Relaxed structures from a DFT study of an O vacancy holding one H in amorphous In-Sn-Zn oxide (In:Sn:Zn = 1:1:1)

They can include metastable forms and reference structures, such as a clean host or a free molecule. Learned potentials proposed many of the starting structures, and made any amorphous part.

A periodic cell (In20O90Sn20Zn20), relaxed in r2SCAN:
150
Lattice="12.3879 0 0 0 12.3879 0 0 0 12.3879" pbc="T T T"
O 3.376 5.565 0.044
Sn 1.489 1.386 0.148
In 10.732 6.893 0.142
O 2.972 12.356 0.136
O 12.086 0.433 0.158
O 2.629 3.043 0.304
O 0.031 3.223 0.311
O 4.628 10.343 0.338
In 7.448 1.961 0.42
Sn 1.471 4.788 0.363
O 7.303 12.284 0.463
O 5.416 7.477 0.821
O 9.663 1.792 0.937
O 11.799 8.772 0.927
O 0.342 6.339 1.092
O 9.932 10.984 1.061
Sn 7.41 7.415 1.267
Sn 10.849 0.276 1.742
O 10.292 4.535 1.693
Sn 1.256 8.331 1.689
O 1.915 10.264 1.66
O 4.579 4.261 1.906
Zn 4.145 6.31 1.9
O 9.512 7.356 1.904
Zn 5.156 9.401 1.982
In 8.051 11.121 2.068
O 1.687 1.265 2.176
O 7.414 5.6 2.16
Zn 11.935 3.556 2.294
O 7.145 9.139 2.298
O 7.193 2.413 2.411
O 4.393 1.123 2.509
O 1.393 4.262 2.5
Zn 10.716 8.911 2.548
In 3.09 11.876 2.493
O 2.453 7.024 2.777
In 3.208 2.886 2.936
O 11.303 1.972 3.049
O 11.91 11.661 3.134
Sn 9.187 5.713 3.221
O 9.379 0.136 3.263
In 9.109 2.231 3.3
Zn 6.013 4.718 3.317
In 0.529 5.988 3.418
O 0.004 8.114 3.375
O 6.662 11.784 3.436
O 4.202 10.252 3.452
Sn 6.048 1.33 3.704
O 9.639 9.881 3.749
O 5.087 6.674 3.758
In 0.578 0.966 4.009
O 8.848 4.022 4.188
O 10.954 5.763 4.184
O 5.068 3.115 4.268
Zn 8.079 9.011 4.274
O 8.111 7.081 4.425
O 2.196 11.992 4.494
O 2.107 2.276 4.734
Sn 10.535 11.421 4.723
In 3.247 6.872 4.926
Zn 2.852 10.139 4.945
Zn 5.566 10.923 4.907
O 7.7 1.727 4.972
O 5.074 0.497 5.23
O 3.231 4.836 5.42
O 2.109 8.514 5.416
O 6.44 5.035 5.472
O 0.789 5.868 5.537
Sn 6.319 7.115 5.48
In 0.104 8.389 5.494
O 6.606 9.308 5.463
O 11.622 0.599 5.597
O 12.002 10.357 5.65
Sn 3.25 0.731 5.922
In 8.027 3.57 6.104
O 11.877 3.48 6.229
In 1.587 3.768 6.23
Sn 4.858 3.923 6.177
Sn 11.211 5.416 6.277
Zn 8.019 0.475 6.384
O 4.556 7.393 6.423
O 3.777 11.083 6.402
O 9.342 11.446 6.352
O 11.036 7.494 6.598
O 9.305 5.079 6.71
Zn 10.979 1.895 6.936
O 3.603 2.506 6.95
In 0.304 11.66 7.105
O 1.732 0.784 7.265
O 6.304 3.006 7.295
O 6.691 11.789 7.299
O 9.101 2.138 7.359
O 6.976 7.357 7.393
Zn 6.917 9.646 7.439
Zn 8.252 6.067 7.935
O 4.688 5.033 8.035
O 1.672 10.408 8.077
O 11.34 0.334 8.333
O 11.634 5.666 8.296
Zn 5.104 7.456 8.344
O 1.574 3.736 8.36
Sn 3.607 10.719 8.361
O 5.215 9.552 8.514
O 11.254 9.697 8.514
In 9.695 11.179 8.506
Sn 11.139 7.651 8.663
O 4.152 0.288 8.752
In 2.629 1.881 8.914
O 8.199 9.754 8.939
Sn 6.246 0.323 8.971
Sn 5.825 3.827 9.181
O 7.753 4.541 9.199
O 9.303 7.067 9.177
In 2.878 5.034 9.272
O 8.319 0.297 9.441
In 8.738 2.455 9.425
Zn 0.626 9.746 9.506
O 0.482 7.831 9.635
O 6.582 2.109 9.817
Zn 12.018 4.674 9.841
O 3.622 6.896 9.809
O 3.929 3.312 10.092
O 6.266 7.727 10.227
O 3.423 10.056 10.302
In 11.668 0.685 10.379
O 10.702 2.598 10.355
Sn 8.324 8.328 10.401
O 1.285 1.382 10.501
O 5.975 11.698 10.636
Zn 1.913 7.294 10.744
O 10.216 11.541 10.67
O 1.275 5.244 10.783
In 5.542 9.662 10.803
O 5.798 4.849 11.145
Zn 7.808 5.163 11.086
O 10.3 8.436 11.105
O 0.721 10.662 11.188
Zn 8.157 11.523 11.203
O 10.757 5.205 11.316
Zn 4.921 6.71 11.35
O 8.418 3.386 11.62
O 7.59 9.637 11.742
O 8.277 6.799 11.934
In 11.165 10.178 11.899
Sn 2.561 10.378 12.075
Zn 5.136 0.017 12.331
O 5.423 1.993 12.336
Sn 10.367 3.465 12.261
Sn 4.483 3.724 12.259
O 2.268 8.326 12.32

A periodic cell (HIn20O89Sn20Zn20, charge +1), relaxed in r2SCAN:
150
Lattice="12.3879 0 0 0 12.3879 0 0 0 12.3879" pbc="T T T"
O 3.435 5.597 0.035
Sn 1.49 1.418 0.147
O 12.079 0.485 0.19
O 0.092 3.243 0.229
In 10.693 6.745 0.201
O 2.949 12.358 0.183
O 2.658 3.061 0.271
Sn 1.533 4.825 0.341
O 4.608 10.361 0.343
In 7.477 1.985 0.46
O 7.289 12.302 0.52
O 5.398 7.539 0.823
O 9.671 1.879 0.951
O 11.692 8.73 1.017
O 9.889 11.08 1.043
O 0.377 6.342 1.096
Sn 7.394 7.447 1.253
O 10.368 4.653 1.49
Sn 10.807 0.35 1.748
Sn 1.188 8.322 1.697
O 1.875 10.249 1.688
O 4.524 4.267 1.91
Zn 4.137 6.358 1.887
O 9.446 7.225 1.992
Zn 5.149 9.434 1.987
Zn 11.966 3.585 2.139
O 7.242 5.586 2.061
In 8.065 11.168 2.147
O 1.682 1.317 2.184
O 7.141 9.168 2.307
O 4.401 1.123 2.532
O 7.197 2.486 2.457
O 1.428 4.268 2.471
In 3.064 11.889 2.492
Zn 10.625 8.748 2.656
O 2.454 7.069 2.793
In 3.188 2.879 2.923
O 11.297 2.137 3.107
O 11.889 11.754 3.129
Sn 8.967 5.484 3.183
O 9.377 0.277 3.294
Zn 5.889 4.752 3.307
In 9.11 2.435 3.371
In 0.653 5.953 3.464
O 12.301 7.97 3.451
O 4.223 10.309 3.461
O 6.726 11.854 3.57
Sn 6.037 1.378 3.726
O 9.586 9.94 3.703
O 5.068 6.648 3.793
In 0.562 1.026 4.013
H 11.013 4.343 4.23
O 11.018 5.316 4.159
Zn 8.055 8.988 4.245
O 5.029 3.154 4.279
O 8.073 7.039 4.382
O 2.184 12.026 4.501
O 2.1 2.306 4.744
Sn 10.521 11.466 4.704
Zn 2.855 10.171 4.93
O 7.748 1.904 5.007
In 3.257 6.917 4.964
Zn 5.571 10.966 4.978
O 5.094 0.589 5.295
O 2.095 8.549 5.392
O 3.191 4.881 5.47
O 6.481 5.002 5.507
Sn 6.325 7.113 5.497
O 6.61 9.301 5.468
O 11.627 0.625 5.608
O 0.751 5.912 5.595
In 0.099 8.393 5.569
O 11.975 10.364 5.619
Sn 3.242 0.753 5.932
Sn 4.829 3.947 6.191
Zn 8.015 0.494 6.346
O 11.874 3.486 6.288
In 7.967 3.56 6.318
In 1.603 3.73 6.295
O 9.343 11.485 6.34
O 4.57 7.405 6.449
O 3.8 11.1 6.391
O 9.297 5.111 6.505
Sn 11.272 5.431 6.452
O 11.024 7.478 6.665
Zn 10.991 1.866 6.998
O 3.531 2.564 6.97
In 0.304 11.665 7.077
O 1.724 0.805 7.274
O 6.216 2.94 7.32
O 6.712 11.798 7.284
O 9.113 2.14 7.421
O 6.989 7.354 7.395
Zn 6.928 9.638 7.442
Zn 8.289 6.066 7.872
O 4.709 5.037 8.043
O 1.671 10.429 8.059
O 11.346 0.302 8.345
O 1.519 3.766 8.445
O 11.557 5.662 8.411
Zn 5.12 7.473 8.368
Sn 3.605 10.724 8.361
O 5.223 9.575 8.53
O 11.248 9.698 8.517
In 9.686 11.167 8.509
O 4.161 0.291 8.743
Sn 11.118 7.673 8.794
In 2.632 1.875 8.945
O 8.198 9.739 8.946
Sn 6.254 0.294 8.981
O 7.762 4.515 9.116
Sn 5.824 3.805 9.198
O 9.259 7.046 9.165
In 2.916 5.055 9.278
O 8.316 0.254 9.469
In 8.741 2.386 9.492
O 0.574 7.852 9.51
Zn 0.625 9.78 9.503
O 6.585 2.084 9.827
Zn 12.171 4.589 9.82
O 3.652 6.924 9.801
O 3.938 3.312 10.092
O 6.272 7.741 10.245
O 10.722 2.491 10.346
O 3.396 10.071 10.311
In 11.701 0.579 10.405
Sn 8.324 8.316 10.408
O 1.302 1.339 10.504
Zn 1.935 7.349 10.714
O 10.21 11.476 10.686
O 5.986 11.691 10.664
O 1.34 5.308 10.784
In 5.529 9.665 10.825
Zn 7.845 5.167 11.019
O 5.829 4.847 11.125
O 10.374 8.338 11.06
O 10.802 5.176 11.196
O 0.668 10.663 11.213
Zn 8.171 11.51 11.269
Zn 4.933 6.714 11.352
O 8.426 3.374 11.568
O 7.622 9.604 11.78
O 8.303 6.784 11.942
In 11.118 10.12 11.955
Sn 2.531 10.386 12.092
Sn 10.403 3.457 12.158
Sn 4.519 3.735 12.268
O 2.207 8.344 12.326
Zn 5.157 0.023 12.361
O 5.454 2.006 12.367

A periodic cell (HIn20O89Sn20Zn20, charge +1), relaxed in HSE06:
150
Lattice="12.3879 0 0 0 12.3879 0 0 0 12.3879" pbc="T T T"
O 3.417 5.573 0.038
Sn 1.489 1.406 0.139
O 12.074 0.508 0.197
O 2.638 3.053 0.241
O 0.074 3.256 0.217
In 10.682 6.772 0.21
O 2.93 12.342 0.192
Sn 1.52 4.813 0.339
O 4.604 10.359 0.33
In 7.465 1.989 0.479
O 7.303 12.318 0.508
O 5.399 7.521 0.845
O 9.671 1.881 0.977
O 11.708 8.738 1.031
O 0.372 6.338 1.074
O 9.903 11.099 1.055
Sn 7.383 7.412 1.284
O 10.357 4.637 1.505
Sn 1.193 8.305 1.681
O 1.903 10.218 1.693
Sn 10.815 0.361 1.761
O 4.504 4.244 1.908
Zn 4.12 6.339 1.886
O 9.441 7.199 1.996
Zn 5.158 9.426 1.96
Zn 11.965 3.569 2.133
O 7.242 5.565 2.074
In 8.075 11.178 2.123
O 1.685 1.321 2.174
O 7.167 9.164 2.276
O 4.399 1.112 2.537
O 7.199 2.464 2.468
O 1.422 4.269 2.454
In 3.063 11.882 2.489
Zn 10.629 8.735 2.659
O 2.442 7.06 2.785
In 3.19 2.858 2.921
O 11.3 2.125 3.112
O 11.89 11.764 3.136
Sn 8.969 5.458 3.179
O 9.39 0.269 3.303
Zn 5.87 4.746 3.321
In 9.109 2.418 3.369
O 12.312 7.952 3.441
O 4.234 10.306 3.445
In 0.661 5.945 3.455
O 6.74 11.864 3.526
Sn 6.035 1.372 3.726
O 9.609 9.931 3.725
O 5.061 6.636 3.807
In 0.572 1.021 4.012
H 11.009 4.341 4.216
O 11.024 5.309 4.157
Zn 8.066 8.971 4.235
O 5.031 3.134 4.287
O 8.055 7.022 4.366
O 2.199 12.03 4.485
O 2.103 2.304 4.732
Sn 10.53 11.471 4.71
Zn 2.881 10.165 4.934
Zn 5.595 10.945 4.905
O 7.756 1.912 5.007
In 3.268 6.898 4.979
O 5.09 0.541 5.26
O 2.107 8.533 5.374
O 3.215 4.874 5.492
O 6.478 4.994 5.503
Sn 6.332 7.1 5.503
In 0.113 8.421 5.519
O 6.62 9.294 5.462
O 11.641 0.622 5.605
O 0.766 5.869 5.569
O 11.984 10.377 5.631
Sn 3.253 0.738 5.921
Sn 4.843 3.929 6.197
O 11.893 3.486 6.295
In 7.981 3.572 6.303
In 1.621 3.723 6.277
O 9.365 11.508 6.347
Zn 8.034 0.517 6.371
Sn 11.292 5.416 6.425
O 4.585 7.406 6.443
O 3.761 11.113 6.416
O 9.318 5.108 6.528
O 11.074 7.47 6.617
O 3.572 2.523 6.942
Zn 10.996 1.865 6.997
In 0.311 11.681 7.084
O 1.737 0.806 7.257
O 6.246 2.965 7.323
O 6.716 11.833 7.302
O 9.118 2.162 7.432
O 6.996 7.332 7.389
Zn 6.917 9.666 7.44
Zn 8.307 6.067 7.908
O 4.711 5.011 8.043
O 1.657 10.456 8.099
O 11.354 0.301 8.352
O 1.583 3.755 8.399
O 11.57 5.684 8.376
Zn 5.127 7.495 8.365
Sn 3.589 10.747 8.377
O 5.205 9.601 8.524
O 11.236 9.697 8.511
In 9.689 11.174 8.518
Sn 11.123 7.689 8.71
O 4.155 0.296 8.756
In 2.627 1.875 8.929
O 8.214 9.736 8.927
Sn 6.245 0.307 8.988
Sn 5.83 3.812 9.199
O 7.758 4.521 9.15
O 9.292 7.092 9.174
In 2.929 5.034 9.277
O 8.312 0.261 9.478
In 8.727 2.39 9.495
Zn 0.602 9.784 9.526
O 0.503 7.855 9.574
O 6.584 2.092 9.81
O 3.642 6.901 9.795
Zn 12.115 4.715 9.874
O 3.947 3.303 10.086
O 6.262 7.77 10.242
O 3.395 10.081 10.317
In 11.686 0.608 10.41
O 10.674 2.483 10.38
Sn 8.323 8.34 10.418
O 1.297 1.328 10.5
Zn 1.931 7.337 10.703
O 10.237 11.484 10.681
O 5.956 11.716 10.655
O 1.343 5.294 10.78
In 5.531 9.692 10.81
O 5.804 4.839 11.13
Zn 7.82 5.158 11.062
O 10.748 5.188 11.232
O 10.301 8.373 11.158
Zn 4.938 6.715 11.346
O 0.67 10.637 11.252
Zn 8.172 11.532 11.251
O 8.411 3.37 11.602
O 7.594 9.657 11.725
O 8.245 6.806 11.95
In 11.114 10.131 11.975
Sn 2.534 10.371 12.099
Sn 10.382 3.455 12.181
Sn 4.496 3.73 12.262
O 2.209 8.335 12.32
Zn 5.145 0.036 12.351
O 5.451 2.022 12.372

A periodic cell (HIn20O89Sn20Zn20, charge +1), relaxed in r2SCAN:
150
Lattice="12.3879 0 0 0 12.3879 0 0 0 12.3879" pbc="T T T"
O 5.517 2.031 0.01
Sn 1.517 1.431 0.142
O 3.457 5.604 0.059
In 10.695 6.81 0.106
O 12.123 0.473 0.194
O 2.995 12.382 0.165
O 2.68 3.078 0.296
O 0.119 3.243 0.269
O 4.615 10.333 0.326
Sn 1.544 4.847 0.358
In 7.544 1.981 0.492
O 7.278 12.287 0.568
O 9.717 1.854 0.858
O 5.524 7.424 0.924
O 11.778 8.781 0.907
O 0.33 6.342 1.069
O 9.898 11.054 1.059
O 10.423 4.595 1.394
Sn 7.541 7.334 1.397
O 1.895 10.299 1.645
Sn 10.807 0.346 1.727
H 9.515 4.655 1.733
Sn 1.219 8.37 1.677
O 9.527 7.423 1.802
O 4.565 4.265 1.924
Zn 4.124 6.36 1.927
Zn 5.198 9.37 1.937
O 1.715 1.34 2.179
Zn 12.054 3.486 2.209
In 8.07 11.147 2.188
O 7.157 9.152 2.349
O 7.524 5.535 2.391
O 4.451 1.125 2.526
O 7.287 2.443 2.503
O 1.417 4.314 2.483
Zn 10.623 8.866 2.527
In 3.107 11.896 2.453
O 2.424 7.067 2.758
In 3.203 2.892 2.93
O 11.289 2.064 3.078
O 11.894 11.731 3.105
O 9.385 0.284 3.291
Zn 5.924 4.747 3.305
In 0.405 6.011 3.345
O 12.317 8.114 3.358
O 4.252 10.309 3.408
In 9.15 2.426 3.552
Sn 6.051 1.397 3.744
O 9.564 9.953 3.702
O 6.873 11.864 3.821
O 5.022 6.589 3.851
In 0.577 0.987 3.996
Sn 8.842 5.399 4.104
O 10.868 5.625 4.2
O 5.066 3.17 4.287
Zn 8.015 9.078 4.319
O 2.203 12.015 4.455
O 8.008 7.155 4.6
O 2.116 2.276 4.728
Sn 10.54 11.461 4.685
Zn 2.821 10.162 4.862
In 3.101 6.847 4.96
Zn 5.452 10.922 4.986
O 7.724 1.847 5.101
O 5.067 0.598 5.286
O 2.067 8.57 5.363
O 3.196 4.829 5.479
O 0.785 5.984 5.456
In 0.067 8.389 5.484
O 6.507 9.291 5.486
O 11.636 0.618 5.598
O 6.518 4.999 5.608
Sn 6.167 7.151 5.551
O 11.98 10.364 5.599
Zn 7.724 0.05 5.88
Sn 3.219 0.745 5.924
O 11.927 3.501 6.237
Sn 4.838 3.93 6.213
In 1.616 3.708 6.285
O 9.207 5.151 6.307
Sn 11.283 5.433 6.277
O 9.31 11.438 6.282
O 3.766 11.085 6.355
In 7.952 3.424 6.505
O 4.413 7.364 6.483
O 11 7.485 6.599
Zn 11.073 1.869 7.005
O 3.503 2.556 6.969
In 0.306 11.622 7.074
O 1.708 0.785 7.269
O 6.625 11.682 7.264
O 6.148 2.833 7.369
O 6.878 7.366 7.432
Zn 6.886 9.581 7.477
O 9.337 2.376 7.57
Zn 8.226 6.087 7.803
O 4.715 5.002 8.06
O 1.672 10.39 8.05
O 11.359 0.251 8.331
O 11.477 5.632 8.278
Sn 3.598 10.724 8.334
Zn 5.034 7.462 8.403
O 1.518 3.784 8.454
O 5.178 9.54 8.534
O 11.236 9.684 8.478
In 9.662 11.159 8.458
O 4.166 0.295 8.688
Sn 11.069 7.652 8.7
Sn 6.262 0.312 8.915
In 2.638 1.872 8.933
O 8.215 9.693 8.908
O 7.731 4.522 9.038
O 9.219 7.01 9.134
Sn 5.827 3.777 9.232
In 2.94 5.04 9.302
O 8.303 0.223 9.387
In 8.785 2.317 9.542
O 0.511 7.785 9.501
Zn 0.606 9.714 9.473
Zn 12.228 4.691 9.714
O 3.657 6.909 9.838
O 6.62 2.065 9.851
O 3.947 3.287 10.114
O 10.783 2.374 10.326
O 6.248 7.75 10.267
O 3.399 10.116 10.293
In 11.783 0.475 10.388
Sn 8.297 8.296 10.408
O 1.341 1.339 10.504
O 5.992 11.73 10.628
Zn 1.921 7.352 10.698
O 10.178 11.493 10.668
O 1.362 5.316 10.793
In 5.536 9.694 10.809
Zn 7.896 5.159 10.936
O 10.342 8.353 10.995
O 5.855 4.831 11.133
O 0.655 10.712 11.13
O 10.864 5.154 11.161
Zn 8.148 11.514 11.246
Zn 4.988 6.713 11.405
O 8.485 3.375 11.535
O 7.615 9.652 11.717
O 8.277 6.735 11.935
In 11.091 10.129 11.903
Sn 10.5 3.381 12.048
Sn 2.528 10.417 12.055
Zn 5.19 0.045 12.336
Sn 4.542 3.737 12.283
O 2.22 8.371 12.291

A periodic cell (HIn20O89Sn20Zn20, charge +1), relaxed in HSE06:
150
Lattice="12.3879 0 0 0 12.3879 0 0 0 12.3879" pbc="T T T"
O 5.522 2.039 0.011
Sn 1.515 1.42 0.139
O 3.44 5.577 0.064
In 10.691 6.829 0.104
O 12.118 0.491 0.202
O 2.978 12.369 0.176
O 2.663 3.07 0.267
O 0.106 3.249 0.258
O 4.612 10.331 0.313
Sn 1.531 4.835 0.356
In 7.541 1.977 0.508
O 7.294 12.293 0.57
O 9.717 1.858 0.88
O 5.53 7.41 0.937
O 11.787 8.787 0.91
O 0.326 6.337 1.053
O 9.908 11.072 1.069
O 10.412 4.578 1.4
Sn 7.54 7.322 1.399
O 1.918 10.276 1.646
Sn 10.812 0.356 1.739
H 9.513 4.65 1.746
Sn 1.22 8.363 1.662
O 9.521 7.424 1.782
O 4.55 4.242 1.922
Zn 4.109 6.352 1.922
Zn 5.213 9.375 1.919
O 1.718 1.346 2.173
Zn 12.044 3.479 2.198
In 8.084 11.158 2.19
O 7.178 9.152 2.327
O 7.528 5.545 2.409
O 4.448 1.119 2.538
O 7.288 2.421 2.512
O 1.404 4.317 2.468
Zn 10.621 8.86 2.524
In 3.106 11.893 2.45
O 2.409 7.068 2.745
In 3.204 2.876 2.931
O 11.29 2.059 3.085
O 11.893 11.744 3.113
O 9.4 0.282 3.302
Zn 5.909 4.756 3.314
In 0.407 6.014 3.329
O 12.321 8.109 3.343
O 4.261 10.318 3.395
In 9.146 2.417 3.548
Sn 6.048 1.397 3.749
O 9.575 9.957 3.714
O 6.885 11.877 3.803
O 5.005 6.582 3.867
In 0.583 0.985 3.993
Sn 8.844 5.389 4.115
O 10.866 5.617 4.191
O 5.063 3.162 4.295
Zn 8.021 9.056 4.306
O 2.214 12.021 4.443
O 8.001 7.136 4.605
O 2.12 2.27 4.721
Sn 10.551 11.463 4.691
Zn 2.845 10.163 4.862
In 3.097 6.832 4.975
Zn 5.468 10.915 4.953
O 7.73 1.854 5.099
O 5.066 0.575 5.267
O 2.079 8.565 5.342
O 0.784 6.002 5.421
In 0.085 8.405 5.446
O 3.192 4.824 5.516
O 6.512 9.28 5.479
O 11.649 0.62 5.596
O 6.509 4.999 5.603
Sn 6.166 7.142 5.555
O 11.987 10.372 5.61
Zn 7.737 0.059 5.888
Sn 3.228 0.735 5.912
O 11.951 3.519 6.243
Sn 4.843 3.926 6.217
In 1.636 3.674 6.295
O 9.222 5.151 6.311
Sn 11.302 5.439 6.252
O 9.332 11.461 6.286
O 3.75 11.098 6.37
In 7.963 3.429 6.494
O 4.418 7.355 6.478
O 11.036 7.491 6.566
O 3.534 2.525 6.949
Zn 11.071 1.877 7.001
In 0.312 11.638 7.076
O 1.724 0.786 7.256
O 6.633 11.702 7.274
O 6.169 2.864 7.362
O 6.874 7.356 7.428
Zn 6.876 9.582 7.481
O 9.339 2.4 7.582
Zn 8.232 6.089 7.826
O 4.71 4.977 8.065
O 1.665 10.418 8.076
O 11.498 5.657 8.248
O 11.368 0.247 8.337
Sn 3.588 10.74 8.343
O 1.565 3.761 8.438
Zn 5.023 7.471 8.399
O 5.158 9.554 8.529
O 11.224 9.684 8.476
In 9.665 11.162 8.465
Sn 11.076 7.669 8.64
O 4.17 0.291 8.706
Sn 6.264 0.305 8.923
In 2.642 1.861 8.929
O 8.222 9.695 8.901
O 7.719 4.535 9.065
O 9.246 7.051 9.126
Sn 5.829 3.777 9.228
In 2.949 5.013 9.312
O 8.304 0.221 9.397
In 8.777 2.311 9.544
O 0.462 7.792 9.54
Zn 0.59 9.722 9.483
Zn 12.188 4.778 9.747
O 6.621 2.063 9.819
O 3.649 6.882 9.834
O 3.957 3.271 10.11
O 6.241 7.772 10.266
O 3.398 10.131 10.297
In 11.773 0.492 10.393
O 10.75 2.363 10.352
Sn 8.297 8.308 10.409
O 1.34 1.32 10.504
O 5.984 11.736 10.624
Zn 1.918 7.342 10.687
O 10.2 11.494 10.669
O 1.361 5.304 10.792
In 5.533 9.707 10.799
Zn 7.871 5.141 10.973
O 5.831 4.814 11.139
O 10.294 8.379 11.056
O 10.831 5.156 11.187
O 0.657 10.696 11.157
Zn 8.155 11.515 11.244
Zn 4.998 6.704 11.4
O 8.475 3.355 11.551
O 7.596 9.667 11.688
O 8.237 6.745 11.933
In 11.091 10.136 11.917
Sn 10.485 3.376 12.062
Sn 2.528 10.408 12.057
Zn 5.191 0.048 12.328
Sn 4.525 3.726 12.284
O 2.213 8.37 12.282

A periodic cell (HIn20O89Sn20Zn20, charge +1), relaxed in r2SCAN:
150
Lattice="12.3879 0 0 0 12.3879 0 0 0 12.3879" pbc="T T T"
Sn 1.551 1.339 0.129
O 2.621 3.024 0.121
Sn 10.351 3.44 0.051
In 10.794 6.987 0.103
O 12.125 0.428 0.159
O 3.018 12.322 0.164
Sn 1.514 4.795 0.343
O 4.649 10.33 0.326
In 7.431 1.937 0.44
O 12.377 3.285 0.483
O 7.321 12.245 0.515
O 5.386 7.535 0.798
O 9.667 1.687 0.902
O 11.85 8.788 0.88
O 0.295 6.283 1.145
Sn 7.411 7.66 1.067
O 9.969 10.89 1.101
Sn 10.896 0.193 1.743
Sn 1.266 8.315 1.736
O 1.964 10.246 1.686
O 4.691 4.271 1.798
Zn 4.113 6.314 1.831
O 9.527 7.475 1.815
Zn 5.135 9.392 2
O 9.847 4.215 2.107
O 7.375 5.821 2.149
O 1.72 1.298 2.162
In 8.077 11.161 2.172
O 1.806 4.349 2.349
O 7.272 2.516 2.428
O 7.128 9.213 2.359
Zn 12.386 3.345 2.454
Zn 10.741 9.064 2.492
In 3.163 11.894 2.479
O 4.458 1.164 2.551
O 2.471 7.037 2.764
In 3.296 2.935 2.928
O 11.378 1.842 2.973
In 9.258 2.345 3.149
Zn 5.967 4.861 3.248
Sn 9.108 5.971 3.155
O 11.937 11.56 3.152
O 9.423 0.178 3.266
O 12.335 8.06 3.347
In 0.379 5.868 3.387
O 4.294 10.333 3.466
O 6.781 11.924 3.604
Sn 6.114 1.448 3.728
O 5.061 6.654 3.783
O 9.614 9.91 3.771
H 12.227 4.105 3.864
In 0.631 0.869 4.012
O 5.103 3.228 4.24
O 10.711 5.882 4.277
Zn 8.036 9.076 4.308
O 8.068 7.149 4.489
O 2.279 11.996 4.478
O 2.113 2.267 4.722
Sn 10.547 11.428 4.747
O 7.956 2.016 4.919
In 3.181 6.878 4.888
Zn 2.94 10.15 4.945
Zn 5.621 11.042 5.008
O 5.169 0.675 5.306
O 2.105 8.564 5.345
O 3.168 4.855 5.435
O 6.496 5.041 5.521
O 0.697 5.994 5.524
Sn 6.268 7.15 5.493
In 0.101 8.358 5.463
O 6.581 9.351 5.51
O 11.664 0.604 5.611
O 11.983 10.337 5.684
Sn 3.287 0.78 5.903
In 1.551 3.744 6.217
Sn 4.829 3.98 6.175
Zn 8.085 0.571 6.348
O 11.836 3.534 6.298
In 7.97 3.573 6.347
Sn 11.193 5.481 6.343
O 4.498 7.382 6.412
O 3.876 11.145 6.383
O 9.361 11.508 6.373
O 9.238 5.13 6.547
O 11.043 7.539 6.68
O 3.576 2.551 6.939
Zn 11.011 1.896 6.968
In 0.311 11.643 7.127
O 1.784 0.74 7.273
O 6.222 2.948 7.304
O 6.768 11.852 7.279
O 9.13 2.151 7.445
O 6.937 7.394 7.405
Zn 6.927 9.649 7.477
Zn 8.237 6.101 7.879
O 4.702 5.05 8.03
O 1.72 10.375 8.022
Zn 5.046 7.449 8.328
Sn 3.631 10.754 8.346
O 11.36 0.357 8.358
O 1.56 3.72 8.351
O 11.514 5.654 8.393
O 5.215 9.564 8.509
In 9.696 11.211 8.53
O 11.267 9.759 8.569
Sn 11.133 7.697 8.726
O 4.205 0.291 8.809
In 2.64 1.88 8.907
Sn 6.296 0.323 8.983
O 7.779 4.517 9.14
O 9.267 7.097 9.118
O 8.155 9.825 9.063
Sn 5.822 3.821 9.177
In 2.842 5.029 9.258
O 8.357 0.325 9.47
In 8.775 2.456 9.524
Zn 0.701 9.755 9.487
O 0.511 7.848 9.619
O 6.601 2.111 9.836
O 3.596 6.89 9.777
Zn 11.898 4.596 9.919
O 3.943 3.311 10.052
O 6.241 7.721 10.219
O 3.424 10.075 10.299
In 11.669 0.721 10.403
O 10.768 2.677 10.432
Sn 8.301 8.286 10.391
O 1.301 1.353 10.493
O 6.109 11.623 10.644
Zn 1.908 7.281 10.749
O 10.194 11.572 10.726
O 1.206 5.241 10.781
In 5.509 9.624 10.797
O 10.336 8.441 11.011
O 5.83 4.825 11.103
Zn 7.837 5.119 11.069
O 0.758 10.668 11.174
Zn 8.175 11.516 11.245
Zn 4.903 6.68 11.328
O 10.701 5.18 11.51
O 8.437 3.352 11.651
In 11.205 10.181 11.85
O 8.313 6.756 11.875
O 7.583 9.39 11.949
Sn 2.573 10.34 12.093
Sn 4.501 3.694 12.204
O 5.423 1.938 12.327
O 3.414 5.561 12.343
O 2.256 8.297 12.336
Zn 5.174 12.346 12.309
